Relaxed structures from a DFT study of S at the coincidence interface of Mo(110) with O-terminated α-quartz SiO2(0001)

They can include metastable forms and reference structures, such as a clean host or a free molecule. Learned potentials proposed many of the starting structures, and made any amorphous part.

A periodic cell (Mo101O72SSi30), relaxed in r2SCAN with the first 35 atoms held:
204
Lattice="-5.4572 7.7176 0 -11.8239 -5.1451 0 0.0711 -0.8247 23.7967" pbc="T T T"
Mo -11.497 -1.322 0.016
Mo -6.066 6.372 0.036
Mo -10.755 -3.882 0.142
Mo -14.227 -1.244 0.085
Mo -3.311 -1.147 0.101
Mo -9.755 1.146 0.109
Mo -10.728 4.047 0.104
Mo -8.928 -1.288 0.152
Mo -15.163 1.236 0.177
Mo -4.249 1.394 0.173
Mo -5.194 3.97 0.153
Si -12.531 -2.792 21.05
Si -7.523 -2.19 21.165
Si -2.848 -1.933 21.163
Si -14.877 1.474 21.179
Si -10.098 1.715 21.177
Si -5.642 1.717 21.191
O -11.284 -2.181 21.86
O -13.486 1.748 22.001
O -7.02 1.66 22.048
O -8.462 -3.113 22.134
O -4.182 -2.129 22.053
O -1.855 1.932 22.136
O -6.837 -1.115 22.19
O -10.925 0.724 22.181
O -9.459 2.805 22.216
O -1.784 -1.354 22.317
O -4.506 1.902 22.337
O -16.039 1.476 22.351
Mo -13.236 3.101 23.634
Mo -7.103 0.399 23.694
Mo -1.542 0.508 23.728
Mo -12.432 0.595 23.664
Mo -7.851 2.904 23.659
Mo -5.852 -2.061 23.792
Mo -11.585 2.626 2.143
Mo -11.581 -5.1 2.205
Mo -9.722 -2.56 2.224
Mo -7.018 -2.505 2.249
Mo -13.319 0.019 2.225
Mo -7.89 -0.001 2.247
Mo -5.203 0.043 2.205
Mo -10.664 0.051 2.243
Mo -14.246 2.593 2.196
Mo -8.794 2.597 2.155
Mo -6.119 2.621 2.205
Mo -3.337 2.6 2.221
Mo -9.714 5.164 2.212
Mo -7.017 5.185 2.207
Mo -12.464 -2.537 2.251
Mo -2.426 0.034 2.279
Mo -4.252 5.182 2.258
Mo -9.74 1.331 4.435
Mo -7.006 1.321 4.446
Mo -13.354 3.896 4.447
Mo -10.619 3.89 4.431
Mo -7.917 3.891 4.442
Mo -10.626 -3.826 4.47
Mo -11.542 -1.264 4.475
Mo -6.081 -1.261 4.451
Mo -14.265 -1.242 4.467
Mo -8.832 -1.233 4.461
Mo -3.367 -1.244 4.453
Mo -15.178 1.327 4.45
Mo -12.444 1.332 4.459
Mo -4.269 1.32 4.465
Mo -1.542 1.327 4.458
Mo -5.18 3.881 4.458
Mo -6.08 6.453 4.464
Mo -11.538 -5.087 6.669
Mo -12.446 -2.525 6.688
Mo -9.725 -2.532 6.682
Mo -6.999 -2.53 6.66
Mo -13.355 0.032 6.678
Mo -10.638 0.045 6.694
Mo -7.913 0.04 6.676
Mo -5.179 0.049 6.673
Mo -2.428 0.036 6.677
Mo -14.272 2.622 6.685
Mo -11.545 2.616 6.673
Mo -8.815 2.617 6.676
Mo -6.085 2.616 6.656
Mo -3.352 2.61 6.689
Mo -9.731 5.183 6.681
Mo -6.989 5.19 6.667
Mo -4.251 5.183 6.677
Mo -6.07 6.478 8.847
Mo -10.617 -3.789 8.917
Mo -14.263 -1.251 8.927
Mo -8.856 -1.23 8.909
Mo -6.086 -1.248 8.919
Mo -3.357 -1.246 8.898
Mo -15.171 1.336 8.882
Mo -12.446 1.336 8.879
Mo -7.003 1.342 8.909
Mo -4.199 1.306 8.861
Mo -9.757 1.358 8.934
Mo -13.356 3.872 8.916
Mo -10.618 3.899 8.93
Mo -7.897 3.89 8.892
Mo -5.153 3.916 8.909
Mo -11.565 -1.241 8.993
Mo -1.508 1.339 8.98
Mo -8.02 0.095 10.944
Mo -6.969 5.282 10.911
Mo -11.471 -5.126 10.999
Mo -5.127 0.047 11.018
Mo -13.418 0.1 11.016
Mo -5.948 2.457 11.023
Mo -7.072 -2.449 11.083
Mo -11.567 2.541 11.075
Mo -14.215 2.633 11.137
Mo -9.542 5.056 11.122
Mo -4.261 5.215 11.098
Mo -9.542 -2.473 11.221
Mo -10.796 0.001 11.201
Mo -2.253 0.072 11.178
Mo -3.486 2.52 11.177
Mo -8.707 2.779 11.261
O -10.215 -4.115 12.492
O -14.705 -0.954 12.481
O -3.878 -0.876 12.527
O -11.214 4.308 12.476
S -6.642 -0.702 12.648
O -9.164 0.938 12.589
O -5.79 5.027 12.64
O -7.149 2.776 12.749
O -12.391 -0.146 12.771
O -0.635 0.087 12.808
O -2.897 1.395 12.823
O -10.093 -1.374 12.892
O -12.85 2.494 12.867
Si -6.437 3.939 13.648
Si -11.176 -4.715 13.736
Si -13.563 -0.779 13.692
Si -3.547 0.21 13.724
Si -12.051 3.608 13.729
Si -9.468 -0.166 13.788
O -13.105 -2.163 14.338
O -15.774 1.766 14.293
O -7.624 -3.17 14.534
O -5.25 3.256 14.499
O -4.797 0.682 14.622
O -2.515 -0.495 14.736
O -7.494 4.618 14.652
O -8.297 -0.643 14.804
O -10.534 0.501 14.794
O -10.935 3.07 14.759
O -14.101 0.027 14.976
O -11.495 -3.915 15.098
Si -5.31 1.96 15.458
Si -7.856 -1.977 15.603
Si -15.164 1.061 15.603
Si -7.999 5.839 15.566
Si -12.479 -2.774 15.683
Si -10.603 1.812 15.721
O -4.026 -2.263 16.037
O -6.795 1.698 15.993
O -4.556 5.514 16.414
O -6.526 -1.746 16.464
O -9.047 -2.367 16.601
O -11.6 -1.745 16.562
O -9.261 2.099 16.556
O -11.793 1.578 16.744
O -1.814 1.824 16.668
O -14.369 2.009 16.653
O -4.394 2.27 16.721
O -7.079 6.096 16.851
Si -5.114 -1.985 17.187
Si -7.816 1.871 17.224
Si -10.305 -1.942 17.511
Si -5.623 6.026 17.519
Si -13.083 1.871 17.632
Si -3.055 2.324 17.582
O -4.73 -0.63 17.971
O -11.533 -5.4 18.055
O -14.721 -1.31 18.109
O -7.745 0.541 18.148
O -7.454 3.149 18.153
O -10.581 4.479 18.214
O -10.066 -0.559 18.316
O -12.862 3.253 18.443
O -10.499 -3.102 18.592
O -13.18 0.664 18.688
O -5.737 5.048 18.784
O -3.249 1.366 18.857
Si -10.979 -4.474 19.243
Si -8.762 -0.166 19.195
Si -13.945 -0.592 19.326
Si -4.099 0.066 19.275
Si -11.534 3.692 19.264
Si -6.684 3.889 19.367
O -8.213 -1.516 19.873
O -10.869 2.383 19.923
O -12.97 -1.685 19.966
O -3.015 -0.882 19.976
O -15.202 2.565 20.04
O -5.663 2.926 20.141
O -12.167 -4.172 20.284
O -5.296 0.403 20.309
O -8.992 0.838 20.416
O -6.364 -3.082 20.517
O -14.9 0.003 20.489
O -7.744 4.442 20.458

A slab (Mo101O72SSi30, net moment 3.5 μB), relaxed in r2SCAN with the first 35 atoms held:
204
Lattice="-5.4572 7.7176 0 -11.8239 -5.1451 0 0 0 35.64" pbc="T T F"
Si -12.531 -2.792 15.338
Si -7.523 -2.19 15.453
Si -14.877 1.474 15.468
Si -10.098 1.715 15.466
Si -5.642 1.717 15.479
Si -8.305 5.784 15.452
O -11.284 -2.181 16.149
O -13.486 1.748 16.289
O -7.02 1.66 16.337
O -9.639 5.588 16.342
O -8.462 -3.113 16.423
O -1.855 1.932 16.425
O -6.837 -1.115 16.478
O -10.925 0.724 16.47
O -9.459 2.805 16.505
O -16.039 1.476 16.639
O -4.506 1.902 16.625
O -7.241 6.363 16.605
Mo -7.851 2.904 17.947
Mo -13.236 3.101 17.922
Mo -7.103 0.399 17.982
Mo -1.542 0.508 18.017
Mo -12.432 0.595 17.952
Mo -11.426 -2.147 18.101
Mo -5.852 -2.061 18.081
Mo -5.995 5.548 18.121
Mo -8.857 -2.112 18.238
Mo -9.684 0.322 18.194
Mo -16.141 3.01 18.227
Mo -5.123 3.145 18.238
Mo -2.332 3.076 18.17
Mo -10.656 3.222 18.189
Mo -8.697 5.745 18.187
Mo -15.092 0.411 18.263
Mo -4.177 0.569 18.258
O -3.877 0.292 6.491
O -6.859 4.262 6.545
O -13.816 -0.548 6.609
O -9.389 -0.782 6.691
O -11.233 -4.004 6.814
O -12.01 2.929 6.918
O -3.327 3.766 6.997
O -8.002 1.275 7.317
O -9.922 -3.287 7.417
O -9.956 5.665 7.535
O -5.907 -2.199 7.777
Si -3.971 -0.496 7.882
Si -8.97 0.088 7.991
O -8.261 2.532 7.99
Si -6.904 3.517 7.965
Si -13.98 -1.16 8.092
Si -11.82 3.936 8.133
Si -10.669 -4.453 8.261
O -5.565 2.693 8.345
O -15.461 1.844 8.548
O -13.083 -2.359 8.65
O -2.561 -0.824 8.642
O -10.206 0.74 8.814
O -4.868 0.253 9.014
O -13.182 4.335 8.967
O -8.113 -0.749 9.075
O -10.794 3.301 9.224
O -7.204 4.451 9.264
O -14.235 -0.263 9.404
O -11.474 -4.101 9.623
Si -5.306 1.692 9.577
Si -7.911 5.781 9.81
Si -7.826 -2.08 9.921
Si -15.126 0.989 9.876
Si -10.449 1.889 9.911
Si -12.439 -2.868 10.034
O -9.357 5.407 10.408
O -6.639 1.543 10.456
O -4.191 2.335 10.563
O -4.633 5.591 10.605
O -6.487 -1.938 10.801
O -11.575 -1.734 10.807
O -11.696 1.451 10.847
O -14.293 1.869 10.945
O -9.183 2.037 10.904
O -9.026 -2.304 10.97
O -1.721 1.794 11.103
O -7.074 6.387 11.057
Si -5.056 -2.097 11.481
Si -7.753 1.778 11.565
Si -3.104 2.329 11.738
Si -5.654 6.102 11.741
Si -10.323 -1.904 11.81
Si -12.938 1.744 11.807
O -4.792 -0.741 12.314
O -16.899 2.284 12.415
O -2.978 3.819 12.37
O -7.729 0.448 12.497
O -7.442 3.04 12.531
O -10.474 4.389 12.547
O -12.764 3.137 12.631
O -10.126 -0.535 12.661
O -10.543 -3.06 12.905
O -13.061 0.55 12.896
O -3.478 1.389 12.996
O -5.821 5.046 12.953
Si -13.953 -0.614 13.542
Si -8.8 -0.183 13.512
Si -4.158 0.046 13.539
Si -11.521 3.65 13.52
Si -10.945 -4.451 13.56
Si -6.674 3.887 13.647
O -8.306 -1.534 14.228
O -13.036 -1.719 14.263
O -3.034 -0.808 14.324
O -10.914 2.357 14.259
O -15.162 2.643 14.402
O -5.639 2.991 14.503
O -12.146 -4.182 14.613
O -5.335 0.403 14.608
O -14.885 0.048 14.709
O -8.981 0.843 14.734
O -7.734 4.464 14.744
O -11.862 4.626 14.753
Mo -11.514 1.795 20.226
Mo -8.726 1.765 20.246
Mo -12.397 -3.368 20.338
Mo -9.654 -3.389 20.314
Mo -13.249 -0.811 20.317
Mo -10.594 -0.782 20.332
Mo -7.818 -0.831 20.334
Mo -5.133 -0.785 20.292
Mo -14.177 1.759 20.283
Mo -6.051 1.794 20.29
Mo -3.265 1.771 20.31
Mo -9.642 4.336 20.303
Mo -12.405 4.378 20.338
Mo -6.948 4.356 20.296
Mo -4.184 4.352 20.348
Mo -5.142 6.934 20.294
Mo -2.355 -0.796 20.37
Mo -8.756 -2.071 22.548
Mo -6.012 -2.095 22.54
Mo -15.109 0.492 22.542
Mo -12.374 0.492 22.548
Mo -9.668 0.498 22.518
Mo -6.936 0.484 22.539
Mo -5.113 3.046 22.547
Mo -13.283 3.061 22.538
Mo -10.553 3.055 22.526
Mo -7.845 3.055 22.538
Mo -8.758 5.638 22.541
Mo -11.466 -2.1 22.569
Mo -4.208 0.487 22.557
Mo -1.472 0.489 22.55
Mo -16.016 3.055 22.551
Mo -2.375 3.066 22.557
Mo -6.019 5.621 22.563
Mo -12.38 -3.371 24.788
Mo -9.645 -3.38 24.788
Mo -13.291 -0.798 24.77
Mo -10.551 -0.807 24.786
Mo -7.841 -0.796 24.768
Mo -5.118 -0.792 24.768
Mo -2.383 -0.793 24.793
Mo -14.207 1.775 24.768
Mo -11.468 1.768 24.764
Mo -8.749 1.776 24.767
Mo -6.027 1.779 24.767
Mo -3.292 1.775 24.779
Mo -12.384 4.343 24.761
Mo -9.659 4.347 24.768
Mo -4.195 4.342 24.78
Mo -6.929 4.351 24.754
Mo -5.101 6.926 24.774
Mo -11.473 -2.092 27.033
Mo -8.722 -2.11 27.03
Mo -6.016 -2.084 27.027
Mo -15.111 0.487 26.98
Mo -12.405 0.46 26.968
Mo -9.672 0.482 27.043
Mo -6.946 0.498 27.019
Mo -4.218 0.507 27.015
Mo -1.451 0.501 27.029
Mo -13.272 3.045 27.016
Mo -2.365 3.034 27.035
Mo -16.033 3.072 27.035
Mo -10.571 3.069 27.013
Mo -7.85 3.058 27.028
Mo -5.122 3.075 26.993
Mo -6.009 5.633 27.001
Mo -8.723 5.669 26.983
Mo -9.553 -3.364 29.109
Mo -10.552 -0.783 29.09
Mo -7.808 -0.757 29.145
Mo -5.155 -0.811 29.13
Mo -2.394 -0.807 29.064
Mo -13.31 -0.721 29.081
Mo -14.182 1.759 29.125
Mo -6.031 1.795 29.142
Mo -3.366 1.752 29.095
Mo -6.917 4.318 29.132
Mo -4.223 4.362 29.123
Mo -5.081 6.83 29.102
Mo -11.523 1.732 29.154
Mo -8.759 1.779 29.224
Mo -12.389 4.33 29.227
Mo -9.6 4.442 29.161
S -10.539 3.065 30.866

A slab (Mo101O72SSi30, net moment 3.5 μB), relaxed in r2SCAN with the first 35 atoms held:
204
Lattice="-5.4572 7.7176 0 -11.8239 -5.1451 0 0 0 35.64" pbc="T T F"
Si -12.531 -2.792 15.338
Si -7.523 -2.19 15.453
Si -14.877 1.474 15.468
Si -10.098 1.715 15.466
Si -5.642 1.717 15.479
Si -8.305 5.784 15.452
O -11.284 -2.181 16.149
O -13.486 1.748 16.289
O -7.02 1.66 16.337
O -9.639 5.588 16.342
O -8.462 -3.113 16.423
O -1.855 1.932 16.425
O -6.837 -1.115 16.478
O -10.925 0.724 16.47
O -9.459 2.805 16.505
O -16.039 1.476 16.639
O -4.506 1.902 16.625
O -7.241 6.363 16.605
Mo -7.851 2.904 17.947
Mo -13.236 3.101 17.922
Mo -7.103 0.399 17.982
Mo -1.542 0.508 18.017
Mo -12.432 0.595 17.952
Mo -11.426 -2.147 18.101
Mo -5.852 -2.061 18.081
Mo -5.995 5.548 18.121
Mo -8.857 -2.112 18.238
Mo -9.684 0.322 18.194
Mo -16.141 3.01 18.227
Mo -5.123 3.145 18.238
Mo -2.332 3.076 18.17
Mo -10.656 3.222 18.189
Mo -8.697 5.745 18.187
Mo -15.092 0.411 18.263
Mo -4.177 0.569 18.258
O -3.881 0.284 6.488
O -6.859 4.264 6.544
O -13.824 -0.547 6.607
O -9.39 -0.78 6.689
O -11.233 -4 6.813
O -12.017 2.924 6.922
O -3.331 3.764 7
O -8.004 1.277 7.314
O -9.922 -3.283 7.416
O -9.956 5.662 7.541
O -5.908 -2.202 7.773
Si -3.972 -0.496 7.883
Si -8.97 0.09 7.99
O -8.262 2.534 7.99
Si -6.904 3.518 7.964
Si -13.982 -1.156 8.091
Si -11.823 3.934 8.133
Si -10.669 -4.449 8.261
O -5.566 2.693 8.345
O -15.461 1.849 8.549
O -13.08 -2.353 8.648
O -2.561 -0.822 8.642
O -10.204 0.738 8.816
O -4.869 0.254 9.015
O -13.183 4.336 8.969
O -8.107 -0.748 9.07
O -10.796 3.3 9.224
O -7.204 4.451 9.263
O -14.236 -0.26 9.402
O -11.475 -4.097 9.622
Si -5.309 1.692 9.577
Si -7.912 5.781 9.809
Si -7.825 -2.078 9.92
Si -15.126 0.993 9.876
Si -10.45 1.889 9.912
Si -12.441 -2.865 10.034
O -9.358 5.407 10.407
O -6.645 1.542 10.452
O -4.198 2.336 10.568
O -4.634 5.594 10.604
O -6.488 -1.937 10.803
O -11.58 -1.732 10.812
O -11.698 1.45 10.846
O -14.294 1.871 10.946
O -9.186 2.039 10.907
O -9.03 -2.296 10.965
O -1.727 1.794 11.097
O -7.075 6.386 11.058
Si -5.057 -2.096 11.481
Si -7.755 1.779 11.564
Si -3.107 2.329 11.738
Si -5.655 6.103 11.741
Si -10.324 -1.903 11.811
Si -12.938 1.744 11.807
O -4.791 -0.739 12.313
O -16.9 2.286 12.415
O -2.978 3.82 12.37
O -7.73 0.449 12.497
O -7.44 3.042 12.529
O -10.474 4.391 12.548
O -12.762 3.137 12.63
O -10.127 -0.534 12.663
O -10.539 -3.061 12.905
O -13.062 0.551 12.897
O -3.477 1.39 12.997
O -5.82 5.047 12.954
Si -13.953 -0.614 13.542
Si -8.8 -0.183 13.513
Si -4.158 0.046 13.539
Si -11.52 3.651 13.52
Si -10.945 -4.451 13.559
Si -6.673 3.888 13.647
O -8.305 -1.534 14.226
O -13.036 -1.719 14.263
O -3.034 -0.809 14.324
O -10.912 2.357 14.257
O -15.162 2.642 14.402
O -5.639 2.991 14.503
O -12.145 -4.182 14.613
O -5.335 0.403 14.608
O -14.885 0.047 14.71
O -8.981 0.842 14.736
O -7.734 4.464 14.743
O -11.863 4.624 14.755
Mo -11.516 1.796 20.224
Mo -8.724 1.765 20.243
Mo -12.399 -3.367 20.34
Mo -9.656 -3.392 20.313
Mo -13.25 -0.812 20.318
Mo -10.596 -0.781 20.33
Mo -7.819 -0.831 20.331
Mo -5.131 -0.786 20.289
Mo -14.177 1.761 20.284
Mo -6.049 1.796 20.288
Mo -3.265 1.77 20.311
Mo -9.641 4.334 20.301
Mo -12.405 4.381 20.335
Mo -6.946 4.357 20.297
Mo -5.144 6.933 20.295
Mo -2.355 -0.797 20.372
Mo -4.182 4.354 20.35
Mo -8.76 -2.07 22.543
Mo -6.012 -2.098 22.529
Mo -15.115 0.491 22.546
Mo -12.377 0.493 22.548
Mo -9.672 0.501 22.513
Mo -6.931 0.483 22.535
Mo -13.288 3.056 22.535
Mo -10.551 3.057 22.518
Mo -7.84 3.057 22.533
Mo -8.754 5.64 22.541
Mo -11.471 -2.101 22.568
Mo -4.206 0.489 22.555
Mo -1.471 0.488 22.558
Mo -5.109 3.048 22.551
Mo -16.02 3.054 22.555
Mo -2.374 3.068 22.566
Mo -6.013 5.62 22.567
Mo -12.386 4.346 24.748
Mo -12.385 -3.368 24.8
Mo -9.653 -3.38 24.784
Mo -13.299 -0.8 24.775
Mo -10.56 -0.807 24.782
Mo -7.84 -0.796 24.75
Mo -5.103 -0.791 24.772
Mo -2.369 -0.796 24.787
Mo -14.211 1.775 24.773
Mo -11.48 1.765 24.764
Mo -8.746 1.775 24.754
Mo -6.022 1.784 24.756
Mo -3.289 1.774 24.785
Mo -9.658 4.343 24.759
Mo -4.189 4.342 24.802
Mo -6.927 4.353 24.765
Mo -5.1 6.924 24.79
Mo -11.497 -2.075 27.034
Mo -8.741 -2.095 27.016
Mo -6.029 -2.09 26.993
Mo -15.094 0.479 27.023
Mo -12.371 0.503 26.972
Mo -9.659 0.481 27.007
Mo -6.925 0.491 27.002
Mo -4.205 0.476 26.977
Mo -1.478 0.496 27.042
Mo -13.295 3.048 26.999
Mo -16.048 3.08 27.04
Mo -10.565 3.078 27
Mo -7.832 3.053 27.005
Mo -5.094 3.059 27.024
Mo -8.735 5.636 27.014
Mo -6.007 5.63 27.016
Mo -2.356 3.048 27.063
Mo -9.584 -3.327 29.094
Mo -10.554 -0.76 29.085
Mo -7.784 -0.763 29.126
Mo -5.14 -0.819 29.115
Mo -2.417 -0.814 29.09
Mo -14.162 1.765 29.117
Mo -11.483 1.799 29.113
Mo -8.76 1.773 29.126
Mo -6.003 1.767 29.118
Mo -12.398 4.347 29.132
Mo -9.655 4.348 29.128
Mo -6.935 4.295 29.141
Mo -5.095 6.845 29.115
Mo -13.248 -0.718 29.204
Mo -3.338 1.693 29.201
Mo -4.267 4.402 29.194
S -2.775 3.34 30.859

A slab (Mo101O72SSi30, net moment 3.5 μB), relaxed in r2SCAN with the first 35 atoms held:
204
Lattice="-5.4572 7.7176 0 -11.8239 -5.1451 0 0 0 35.64" pbc="T T F"
Si -12.531 -2.792 15.338
Si -7.523 -2.19 15.453
Si -14.877 1.474 15.468
Si -10.098 1.715 15.466
Si -5.642 1.717 15.479
Si -8.305 5.784 15.452
O -11.284 -2.181 16.149
O -13.486 1.748 16.289
O -7.02 1.66 16.337
O -9.639 5.588 16.342
O -8.462 -3.113 16.423
O -1.855 1.932 16.425
O -6.837 -1.115 16.478
O -10.925 0.724 16.47
O -9.459 2.805 16.505
O -16.039 1.476 16.639
O -4.506 1.902 16.625
O -7.241 6.363 16.605
Mo -7.851 2.904 17.947
Mo -13.236 3.101 17.922
Mo -7.103 0.399 17.982
Mo -1.542 0.508 18.017
Mo -12.432 0.595 17.952
Mo -11.426 -2.147 18.101
Mo -5.852 -2.061 18.081
Mo -5.995 5.548 18.121
Mo -8.857 -2.112 18.238
Mo -9.684 0.322 18.194
Mo -16.141 3.01 18.227
Mo -5.123 3.145 18.238
Mo -2.332 3.076 18.17
Mo -10.656 3.222 18.189
Mo -8.697 5.745 18.187
Mo -15.092 0.411 18.263
Mo -4.177 0.569 18.258
O -3.881 0.286 6.489
O -6.858 4.265 6.545
O -13.822 -0.547 6.608
O -9.39 -0.778 6.688
O -11.232 -3.998 6.815
O -12.017 2.925 6.921
O -3.33 3.766 6.999
O -8.002 1.277 7.316
O -9.922 -3.281 7.419
O -9.956 5.663 7.541
O -5.908 -2.202 7.773
Si -3.973 -0.496 7.883
Si -8.969 0.09 7.99
O -8.261 2.534 7.989
Si -6.904 3.519 7.964
Si -13.982 -1.156 8.091
Si -11.823 3.934 8.133
Si -10.669 -4.448 8.262
O -5.565 2.694 8.346
O -15.46 1.849 8.549
O -13.082 -2.354 8.649
O -2.562 -0.821 8.643
O -10.203 0.739 8.816
O -4.87 0.254 9.014
O -13.182 4.335 8.969
O -8.108 -0.748 9.07
O -10.795 3.3 9.223
O -7.205 4.452 9.263
O -14.237 -0.26 9.403
O -11.476 -4.098 9.623
Si -5.309 1.692 9.577
Si -7.913 5.782 9.81
Si -7.826 -2.079 9.92
Si -15.127 0.993 9.876
Si -10.45 1.889 9.912
Si -12.442 -2.866 10.034
O -9.359 5.408 10.407
O -6.645 1.543 10.452
O -4.198 2.336 10.569
O -4.635 5.594 10.604
O -6.489 -1.937 10.804
O -11.58 -1.733 10.812
O -11.699 1.45 10.845
O -14.294 1.87 10.947
O -9.187 2.039 10.908
O -9.031 -2.299 10.964
O -1.727 1.793 11.099
O -7.076 6.386 11.059
Si -5.057 -2.095 11.481
Si -7.755 1.78 11.565
Si -3.107 2.329 11.739
Si -5.655 6.103 11.742
Si -10.324 -1.903 11.811
Si -12.938 1.744 11.807
O -4.791 -0.738 12.312
O -16.901 2.286 12.414
O -2.978 3.82 12.37
O -7.73 0.45 12.498
O -7.44 3.043 12.529
O -10.474 4.392 12.549
O -12.762 3.137 12.63
O -10.126 -0.534 12.662
O -10.539 -3.061 12.905
O -13.061 0.551 12.898
O -3.477 1.391 12.999
O -5.819 5.047 12.954
Si -13.953 -0.614 13.542
Si -8.799 -0.183 13.512
Si -4.158 0.047 13.539
Si -11.52 3.651 13.52
Si -10.945 -4.451 13.559
Si -6.673 3.888 13.647
O -8.303 -1.535 14.226
O -13.036 -1.719 14.263
O -3.034 -0.809 14.323
O -10.91 2.357 14.257
O -15.162 2.642 14.401
O -5.64 2.99 14.503
O -12.145 -4.182 14.613
O -5.335 0.403 14.608
O -14.884 0.047 14.71
O -8.981 0.841 14.736
O -7.734 4.464 14.744
O -11.863 4.623 14.756
Mo -11.514 1.796 20.227
Mo -8.726 1.766 20.246
Mo -12.397 -3.367 20.339
Mo -9.655 -3.391 20.312
Mo -13.248 -0.811 20.318
Mo -10.594 -0.781 20.332
Mo -7.819 -0.831 20.333
Mo -5.132 -0.786 20.291
Mo -14.177 1.759 20.284
Mo -6.051 1.795 20.288
Mo -3.264 1.771 20.31
Mo -9.641 4.335 20.303
Mo -12.406 4.379 20.337
Mo -6.947 4.357 20.294
Mo -4.183 4.352 20.348
Mo -5.144 6.934 20.294
Mo -2.356 -0.797 20.37
Mo -8.759 -2.07 22.549
Mo -6.012 -2.093 22.537
Mo -15.11 0.493 22.541
Mo -12.373 0.492 22.549
Mo -9.67 0.495 22.518
Mo -6.935 0.484 22.537
Mo -5.11 3.049 22.545
Mo -13.285 3.062 22.535
Mo -10.555 3.055 22.525
Mo -7.843 3.052 22.535
Mo -8.757 5.637 22.538
Mo -11.467 -2.101 22.57
Mo -4.207 0.49 22.555
Mo -1.473 0.488 22.553
Mo -16.018 3.053 22.554
Mo -2.373 3.07 22.559
Mo -6.017 5.619 22.562
Mo -12.383 -3.365 24.789
Mo -9.647 -3.379 24.786
Mo -13.293 -0.803 24.774
Mo -10.562 -0.802 24.798
Mo -7.842 -0.798 24.765
Mo -5.102 -0.803 24.766
Mo -2.379 -0.791 24.79
Mo -14.198 1.768 24.77
Mo -11.472 1.77 24.764
Mo -8.754 1.779 24.755
Mo -6.027 1.775 24.766
Mo -3.289 1.775 24.781
Mo -12.388 4.346 24.756
Mo -9.658 4.347 24.766
Mo -4.193 4.34 24.783
Mo -6.933 4.354 24.759
Mo -5.102 6.925 24.772
Mo -8.749 -2.096 27.028
Mo -6.031 -2.072 27.018
Mo -15.108 0.485 26.983
Mo -12.386 0.489 27.005
Mo -9.654 0.481 27.036
Mo -6.91 0.498 26.977
Mo -4.203 0.503 27.012
Mo -1.462 0.487 27.028
Mo -16.045 3.047 27.004
Mo -7.838 3.05 27.011
Mo -2.353 3.046 27.045
Mo -13.285 3.054 27.006
Mo -10.579 3.081 27.011
Mo -5.11 3.076 26.994
Mo -8.739 5.644 27.023
Mo -6.013 5.623 27.002
Mo -11.47 -2.102 27.059
Mo -9.586 -3.449 29.126
Mo -5.146 -0.825 29.137
Mo -2.377 -0.82 29.076
Mo -13.306 -0.712 29.093
Mo -14.176 1.768 29.139
Mo -11.473 1.817 29.14
Mo -8.742 1.788 29.117
Mo -6.002 1.762 29.125
Mo -3.361 1.76 29.093
Mo -6.915 4.307 29.136
Mo -9.659 4.365 29.137
Mo -4.243 4.372 29.136
Mo -5.073 6.844 29.092
Mo -10.606 -0.732 29.151
Mo -7.764 -0.747 29.187
Mo -12.378 4.325 29.182
S -9.197 -1.812 30.847
